Relaxed point defects in Zr3Zn2O (P4132)

Each is one defect in a periodic cell, named by the atoms that it adds and removes. Nearby atoms may have rearranged, and its site needn't be the most stable one. Unless it was free, the lattice is the bulk crystal's, which may come from another functional.

One interstitial O atom (O17Zn32Zr48, net moment 9.4 μB), relaxed in r2SCAN with the lattice free:
97
Lattice="7.3094 7.3094 7.3091 -7.3091 7.3094 -7.3094 -7.3094 7.3091 7.3094" pbc="T T T"
Zr -6.353 8.817 -3.946
Zn -4.201 6.746 -3.102
O -8.208 8.22 -2.745
Zr -5.2 11.294 -2.745
Zr -7.616 10.047 -1.521
Zn -4.962 8.613 -1.291
Zr -2.131 7.59 -0.951
O -6.392 11.875 -0.908
Zn -3.114 3.123 -0.535
Zn -10.422 10.434 -0.529
Zn -3.111 10.434 -0.493
Zr -4.56 5.784 -0.308
Zr -11.868 13.056 -0.341
Zr -4.552 13.092 -0.319
Zr -0.901 5.165 0.312
Zr -8.2 12.496 0.314
Zr -0.914 12.466 0.303
Zn 0.499 0.527 0.519
Zn -6.768 7.833 0.521
O -2.727 6.389 0.904
Zr -5.79 10.649 0.92
O -9.998 13.72 0.877
O -2.725 13.699 0.908
Zn -1.289 2.351 1.298
Zn -8.601 9.659 1.292
Zn -1.287 9.655 1.294
Zr -3.95 8.219 1.499
Zr -11.371 15.419 1.473
Zr -3.931 15.526 1.503
Zr -3.326 4.56 2.132
Zr -10.667 11.903 2.136
Zr -3.333 11.875 2.134
Zn -5.98 6.012 2.35
Zn 1.305 6.016 2.336
Zn -6.001 13.31 2.349
Zn 1.297 13.294 2.339
O -9.568 15.998 2.264
Zr -1.508 6.991 2.733
O -4.558 10.045 2.731
Zr -1.493 14.306 2.734
Zr -8.776 14.195 2.843
Zn -0.513 4.172 3.119
Zn -7.823 11.446 3.116
Zn -0.515 11.489 3.12
Zr -6.382 8.818 3.339
Zr 0.923 8.821 3.331
Zr -6.285 16.101 3.371
Zr -2.731 9.449 3.937
Zr -2.727 16.748 3.962
Zr -10.146 16.789 4.068
Zn -4.17 6.784 4.163
Zn 3.146 6.79 4.175
Zn -4.157 14.087 4.169
O -0.892 8.221 4.546
O -8.18 15.567 4.542
O -8.212 8.222 4.564
Zr -5.165 11.272 4.558
Zr 2.146 11.261 4.566
Zr -5.152 18.582 4.573
Zn -2.33 4.943 4.937
Zn -2.344 12.277 4.941
Zn -9.643 12.244 4.968
Zn -9.652 19.565 4.952
Zr 0.325 6.379 5.158
Zr -6.962 13.698 5.206
Zr 0.314 13.696 5.169
Zr -7.607 10.033 5.796
Zr -0.31 10.054 5.762
Zr -7.617 17.366 5.766
Zn -4.946 8.604 6.007
Zn 2.374 8.603 5.985
Zn -4.931 15.926 6.01
Zr -2.156 7.582 6.291
Zr 5.181 7.614 6.387
O -6.381 11.86 6.398
O 0.926 11.873 6.389
Zr -2.127 14.931 6.392
O -6.396 19.174 6.387
Zn -3.121 10.464 6.735
Zr -4.568 13.104 6.99
Zr -0.893 12.5 7.625
Zn 0.58 7.827 7.798
Zn -6.775 15.143 7.828
Zr -5.761 10.639 8.206
Zr 1.553 10.637 8.208
O -2.726 13.716 8.207
Zr -5.782 17.95 8.216
Zn -1.128 9.819 8.443
Zr -3.956 15.529 8.823
Zr -3.365 11.971 9.471
O -4.537 10.076 10.004
O 2.769 10.055 10.041
Zr -1.498 14.325 10.046
O -4.559 17.358 10.042
Zn -0.483 11.527 10.436
Zr -2.728 16.763 11.265
Zr 0.325 13.704 12.48
